Relaxed structures: β-Al0.25In0.25Ga1.5O3/β-Al1.5In0.25Ga0.25O3 on β-Ga2O3(−201)

Each layer is strained to the substrate's lattice, and an alloy is one ordered cell. In a superlattice, the layers' middles were held while the interfaces relaxed.

A superlattice of the two layers (Al21Ga21In6O72), relaxed in r2SCAN:
120
Lattice="14.7367 0 0 0 3.039 0 5.9029 0 27.9868" pbc="T T T"
In 5.045 0 0.036
Al 2.164 1.52 0.021
O 10.737 1.52 0.947
O 13.027 0 0.98
O 3.098 0 1.071
O 8.392 0 1.243
O 5.814 1.52 1.211
O 0.79 1.52 1.279
Ga 7.518 1.52 1.821
Ga 14.666 0 1.854
Ga 10.974 1.52 2.799
Ga 3.318 0 2.93
O 10.141 0 3.407
O 2.5 1.52 3.554
O 14.933 0 3.725
O 7.41 1.52 3.676
O 12.586 1.52 3.677
O 4.966 0 3.762
Ga 13.212 0 4.716
Al 1.107 1.52 4.746
In 8.496 0 4.767
Ga 5.625 1.52 4.756
O 1.724 0 5.741
O 14.201 1.52 5.726
O 6.582 0 5.841
O 11.756 0 6.003
O 9.21 1.52 5.977
O 4.19 1.52 6.052
Ga 3.343 0 6.63
Ga 10.901 1.52 6.598
Ga 14.417 1.52 7.574
Ga 6.772 0 7.701
O 13.57 0 8.159
O 5.94 1.52 8.309
O 10.842 1.52 8.446
O 16.029 1.52 8.442
O 3.636 0 8.492
O 8.414 0 8.53
In 11.928 0 9.509
Ga 16.655 0 9.486
Al 4.545 1.52 9.498
Ga 9.067 1.52 9.527
O 5.159 0 10.505
O 2.903 1.52 10.481
O 10.018 0 10.584
O 12.631 1.52 10.725
O 15.193 0 10.755
O 7.625 1.52 10.804
Ga 14.325 1.52 11.319
Ga 6.783 0 11.385
Ga 3.15 1.52 12.325
Ga 10.211 0 12.436
O 17.033 0 12.908
O 9.379 1.52 13.03
O 7.095 0 13.247
O 4.756 1.52 13.211
O 14.248 1.52 13.164
O 11.841 0 13.285
Ga 5.409 0 14.246
In 15.337 0 14.206
Al 8.02 1.52 14.259
Ga 12.49 1.52 14.281
O 8.68 0 15.223
O 13.449 0 15.349
O 6.398 1.52 15.27
O 16.06 1.52 15.4
O 3.916 0 15.487
O 11.005 1.52 15.532
Al 10.25 0 16.033
Ga 17.75 1.52 15.978
Al 13.638 0 17.141
Al 6.589 1.52 17.057
O 5.8 0 17.546
O 12.851 1.52 17.632
O 10.461 0 17.831
O 17.6 1.52 17.824
O 8.139 1.52 17.905
O 15.211 0 17.954
In 4.029 0 18.807
Al 8.848 0 18.832
Al 11.442 1.52 18.836
Al 15.906 1.52 18.871
O 12.126 0 19.79
O 9.81 1.52 19.822
O 16.842 0 19.91
O 4.805 1.52 19.964
O 7.426 0 20.059
O 14.485 1.52 20.088
Ga 6.507 1.52 20.534
Al 13.716 0 20.587
Al 10.025 1.52 21.614
Al 17.065 0 21.7
O 9.248 0 22.12
O 16.291 1.52 22.207
O 13.903 0 22.392
O 6.311 1.52 22.383
O 18.644 0 22.514
O 11.577 1.52 22.469
In 7.476 0 23.395
Al 12.285 0 23.39
Al 14.883 1.52 23.412
Al 19.344 1.52 23.429
O 15.571 0 24.356
O 13.249 1.52 24.397
O 5.55 0 24.497
O 8.26 1.52 24.549
O 10.866 0 24.63
O 17.93 1.52 24.663
Ga 9.962 1.52 25.14
Al 17.157 0 25.16
Al 13.439 1.52 26.193
Al 5.775 0 26.294
O 12.666 0 26.7
O 19.733 1.52 26.814
O 17.328 0 26.965
O 9.787 1.52 26.991
O 14.993 1.52 27.031
O 7.364 0 27.093
Al 15.682 0 27.96
Al 18.292 1.52 27.981
